Relaxed structures: Ca0.5Pb0.5HfO3/SrZr0.75Hf0.25O3 on Ca0.5Pb0.5HfO3(001)

Each layer is strained to the substrate's lattice, and an alloy is one ordered cell. In a superlattice, the layers' middles were held while the interfaces relaxed.

Bulk Ca0.5Pb0.5HfO3, strained in its (001) plane, started from a⁻a⁻c⁻ tilts (Ca0.5Pb0.5HfO3), relaxed in r2SCAN:
{"group": "P2/c", "cell": {"a": 5.727, "b": 5.727, "c": 8.093, "beta": 90.0}, "sites": [["Ca", "2e", 0, 0.4827, 0.75], ["Hf", "2a", 0, 0, 0], ["Hf", "2b", 0.5, 0.5, 0], ["O", "2e", 0, 0.1034, 0.25], ["O", "2f", 0.5, 0.4191, 0.25], ["O", "4g", 0.2432, 0.2564, 0.5536], ["O", "4g", 0.2435, 0.2561, 0.9464], ["Pb", "2f", 0.5, 0.0212, 0.75]]}

Bulk SrZr0.75Hf0.25O3, strained in its (001) plane, started from a⁻a⁻c⁺ tilts (SrZr0.75Hf0.25O3), relaxed in r2SCAN:
{"group": "P-1", "cell": {"a": 5.727, "b": 5.727, "c": 8.281, "alpha": 90.01, "beta": 90.01, "gamma": 90.0}, "sites": [["Hf", "1h", 0.5, 0.5, 0.5], ["O", "2i", 0.0165, 0.932, 0.2501], ["O", "2i", 0.2057, 0.2944, 0.0358], ["O", "2i", 0.2099, 0.2919, 0.4644], ["O", "2i", 0.2918, 0.7898, 0.5359], ["O", "2i", 0.2944, 0.7943, 0.964], ["O", "2i", 0.4841, 0.4328, 0.7488], ["Sr", "2i", 0.0289, 0.5048, 0.7492], ["Sr", "2i", 0.4713, 0.0047, 0.2508], ["Zr", "1a", 0, 0, 0], ["Zr", "1b", 0, 0, 0.5], ["Zr", "1e", 0.5, 0.5, 0]]}

Bulk SrZr0.75Hf0.25O3, strained in its (001) plane, started from a⁻a⁻c⁻ tilts (SrZr0.75Hf0.25O3), relaxed in r2SCAN:
{"group": "P-1", "cell": {"a": 5.727, "b": 5.727, "c": 8.334, "alpha": 90.14, "beta": 90.16, "gamma": 90.0}, "sites": [["Hf", "1h", 0.5, 0.5, 0.5], ["O", "2i", 0.0327, 0.9675, 0.2501], ["O", "2i", 0.1936, 0.3065, 0], ["O", "2i", 0.2001, 0.6982, 0.5281], ["O", "2i", 0.3041, 0.804, 0.972], ["O", "2i", 0.3042, 0.1976, 0.4998], ["O", "2i", 0.468, 0.5318, 0.2511], ["Sr", "2i", 0.0056, 0.5055, 0.2478], ["Sr", "2i", 0.4943, 0.9944, 0.2537], ["Zr", "1a", 0, 0, 0], ["Zr", "1b", 0, 0, 0.5], ["Zr", "1e", 0.5, 0.5, 0]]}

A superlattice of the two layers (5 Ca, 14 Hf, 72 O, 6 Pb, 13 Sr and 10 Zr atoms), relaxed in r2SCAN:
120
Lattice="5.727 0 0 0 5.727 0 0.0024 -0.0035 49.2031" pbc="T T T"
Hf 5.726 0.011 -0.001
O 4.52 4.053 0.25
O 3.982 1.107 0.351
Pb 5.687 2.787 1.994
O 2.453 3.095 2.029
Ca 2.892 5.503 2.043
O 0.526 5.715 2.025
O 4.02 1.159 3.658
O 4.505 4.088 3.716
Hf 5.723 0.008 4.053
Hf 2.869 2.86 4.053
O 1.229 1.634 4.38
O 1.701 4.559 4.445
Ca 2.822 0.212 6.077
O 3.285 2.634 6.08
Pb 0.061 2.991 6.075
O 5.19 5.718 6.078
O 1.697 4.557 7.706
O 1.23 1.633 7.773
Hf 0 0 8.105
Hf 2.864 2.864 8.105
O 4.497 4.094 8.438
O 4.03 1.17 8.505
O 0.538 0.004 10.132
Pb 5.669 2.743 10.132
O 2.443 3.095 10.132
Ca 2.904 5.514 10.132
O 4.03 1.17 11.759
O 4.497 4.094 11.825
Hf 5.727 0 12.158
Hf 2.864 2.864 12.158
O 1.23 1.633 12.491
O 1.697 4.557 12.557
Ca 2.823 0.213 14.184
O 3.284 2.632 14.184
Pb 0.058 2.984 14.184
O 5.189 5.723 14.184
O 1.701 4.561 15.814
O 1.223 1.64 15.872
Hf 5.724 0.001 16.202
Hf 2.866 2.862 16.205
O 4.5 4.093 16.542
O 4.025 1.166 16.604
O 0.535 0.036 18.221
Pb 5.679 2.739 18.241
O 2.441 3.073 18.223
Ca 2.9 5.505 18.231
O 4.019 1.171 19.89
O 4.456 4.126 19.929
Hf 2.852 2.86 20.25
Hf 0.003 5.716 20.238
O 1.213 1.641 20.58
O 1.648 4.519 20.559
O 5.34 0.019 22.302
Sr 2.835 0.148 22.298
O 3.244 2.76 22.306
Pb 0.036 2.904 22.332
O 1.185 1.691 24.115
O 1.721 4.582 24.127
Zr 2.872 2.867 24.401
Zr 5.725 5.704 24.378
O 4.063 1.203 24.696
O 4.527 4.074 24.735
O 0.396 0.103 26.448
Sr 5.7 2.683 26.465
O 2.471 2.944 26.463
Sr 2.892 5.565 26.457
O 4.062 1.206 28.22
O 4.521 4.057 28.214
Hf 2.865 2.862 28.517
Zr 0.002 5.723 28.511
O 1.209 1.666 28.816
O 1.671 4.521 28.81
Sr 2.838 0.166 30.571
O 3.254 2.771 30.569
Sr 0.027 3.028 30.572
O 5.335 5.629 30.576
O 1.179 1.685 32.343
O 1.687 4.548 32.345
Zr 5.728 -0.001 32.641
Zr 2.864 2.862 32.641
O 4.042 1.177 32.937
O 4.55 4.039 32.939
O 0.39 0.093 34.712
Sr 5.701 2.697 34.718
O 2.48 2.953 34.721
Sr 2.892 5.56 34.718
O 4.057 1.2 36.486
O 4.525 4.054 36.484
Zr 0.001 -0.002 36.781
Hf 2.865 2.862 36.781
O 1.205 1.669 37.079
O 1.673 4.523 37.077
Sr 2.837 0.163 38.845
O 3.25 2.771 38.842
Sr 0.028 3.026 38.845
O 5.339 5.63 38.851
O 1.179 1.684 40.626
O 1.687 4.546 40.625
Zr 5.728 -0.003 40.924
Zr 2.865 2.861 40.92
O 4.042 1.175 41.219
O 4.549 4.037 41.22
O 0.389 0.087 42.996
Sr 5.7 2.697 42.999
O 2.479 2.954 43.002
Sr 2.89 5.557 42.996
O 4.058 1.2 44.752
O 4.519 4.056 44.771
Zr 5.723 0.001 45.069
Hf 2.865 2.855 45.057
O 1.209 1.662 45.354
O 1.66 4.508 45.366
Sr 2.828 0.145 47.127
O 3.268 2.746 47.118
Sr 0.035 3.046 47.106
O 5.324 5.648 47.141
O 1.183 1.64 48.836
O 1.624 4.491 48.836
Zr 2.846 2.84 49.175
